Relaxed surfaces of LiCaSb (F-43m)

Miller indices refer to the conventional cell with roughly a = 7.2 Å. A slab's termination, or an adsorbate's site, needn't be the most stable one. Unless it was free, the lattice is the bulk crystal's, which may come from another functional.

A (111) slab (4 Ca, 4 Li and 4 Sb atoms), relaxed in r2SCAN with the first 6 atoms held:
12
Lattice="5.0238 0 0 -2.5119 4.3508 0 0 0 29.3768" pbc="T T F"
Ca 2.512 1.45 11.612
Sb 0 0 12.637
Li 0 2.901 13.663
Ca 0 0 15.714
Sb 0 2.901 16.739
Li 2.512 1.45 17.765
Ca 0 2.901 7.585
Sb 2.512 1.45 8.472
Li 0 0 9.679
Ca 0 2.901 19.846
Sb 2.512 1.45 20.838
Li 0 0 21.61

A (110) slab (12 Ca, 12 Li and 12 Sb atoms), relaxed in r2SCAN:
36
Lattice="5.0238 0 0 0 14.2096 0 0 0 30.0915" pbc="T T F"
Sb 2.512 1.745 7.565
Ca 0 3.405 7.587
Li 0 0.09 7.768
Li 2.512 3.44 10.006
Sb 0 5.321 10.002
Sb 0 12.393 10.008
Ca 2.512 0.008 10.07
Ca 2.512 6.991 10.077
Li 2.512 10.992 10.275
Li 0 7.101 12.539
Sb 2.512 8.863 12.47
Ca 0 10.667 12.514
Li 0 14.182 12.513
Sb 2.512 1.802 12.58
Ca 0 3.551 12.551
Li 2.512 3.545 15.046
Sb 0 5.374 15.046
Ca 2.512 7.131 15.046
Li 2.512 10.707 15.046
Sb 0 12.403 15.046
Ca 2.512 14.203 15.046
Sb 2.512 1.802 17.512
Ca 0 3.551 17.54
Li 0 7.101 17.552
Sb 2.512 8.863 17.621
Ca 0 10.667 17.577
Li 0 14.182 17.578
Li 2.512 10.992 19.817
Ca 2.512 0.008 20.021
Ca 2.512 6.991 20.014
Li 2.512 3.44 20.086
Sb 0 5.321 20.09
Sb 0 12.393 20.083
Li 0 0.09 22.324
Sb 2.512 1.745 22.527
Ca 0 3.405 22.505

A (331) slab (10 Ca, 10 Li and 10 Sb atoms), relaxed in r2SCAN with the first 12 atoms held:
30
Lattice="5.0238 0 0 2.5119 10.9492 0 0 0 30.5045" pbc="T T F"
Ca 5.024 4.61 12.4
Sb 2.512 2.881 12.807
Li 5.024 1.153 13.215
Ca 2.512 8.644 14.03
Sb 5.024 6.915 14.437
Li 2.512 5.186 14.845
Ca 2.512 1.729 15.66
Sb 0 0 16.067
Li 5.024 9.22 16.475
Ca 5.024 5.763 17.29
Sb 2.512 4.034 17.697
Li 5.024 2.305 18.105
Ca 5.024 3.352 7.57
Sb 2.512 1.683 7.945
Li 5.024 0.312 8.568
Ca 2.512 7.36 9.223
Sb 5.024 5.715 9.491
Li 2.512 3.885 9.977
Ca 2.512 0.559 10.811
Sb 2.512 9.73 11.091
Li 5.024 8.044 11.638
Ca 2.512 9.782 18.945
Sb 5.024 8.063 19.354
Li 2.512 6.287 19.817
Ca 2.512 2.865 20.539
Sb 5.024 1.112 20.947
Li 5.024 10.616 21.023
Ca 5.024 6.752 22.173
Sb 2.512 5.135 22.552
Li 5.024 3.482 22.742

A (211) slab (10 Ca, 10 Li and 10 Sb atoms), relaxed in r2SCAN with the first 12 atoms held:
30
Lattice="5.0238 0 0 0 12.3059 0 0 0 28.0723" pbc="T T F"
Li 2.512 0 11.861
Ca 2.512 6.153 11.861
Sb 2.512 9.229 11.861
Ca 0 2.051 13.311
Sb 0 5.127 13.311
Li 0 8.204 13.311
Sb 2.512 1.025 14.761
Li 2.512 4.102 14.761
Ca 2.512 10.255 14.761
Li 0 0 16.212
Ca 0 6.153 16.212
Sb 0 9.229 16.212
Sb 0 9.431 7.332
Ca 0 6.516 7.818
Li 0 11.94 7.843
Li 2.512 9.086 8.15
Sb 2.512 5.108 8.951
Ca 2.512 2.153 9.092
Sb 0 0.984 10.33
Li 0 4.174 10.389
Ca 0 10.038 10.357
Li 2.512 8.349 17.608
Ca 2.512 2.097 17.678
Sb 2.512 5.305 17.966
Li 0 3.907 18.885
Sb 0 1.182 19.149
Ca 0 10.502 19.06
Ca 0 7.263 19.828
Sb 2.512 9.174 20.292
Li 2.512 12.269 20.342
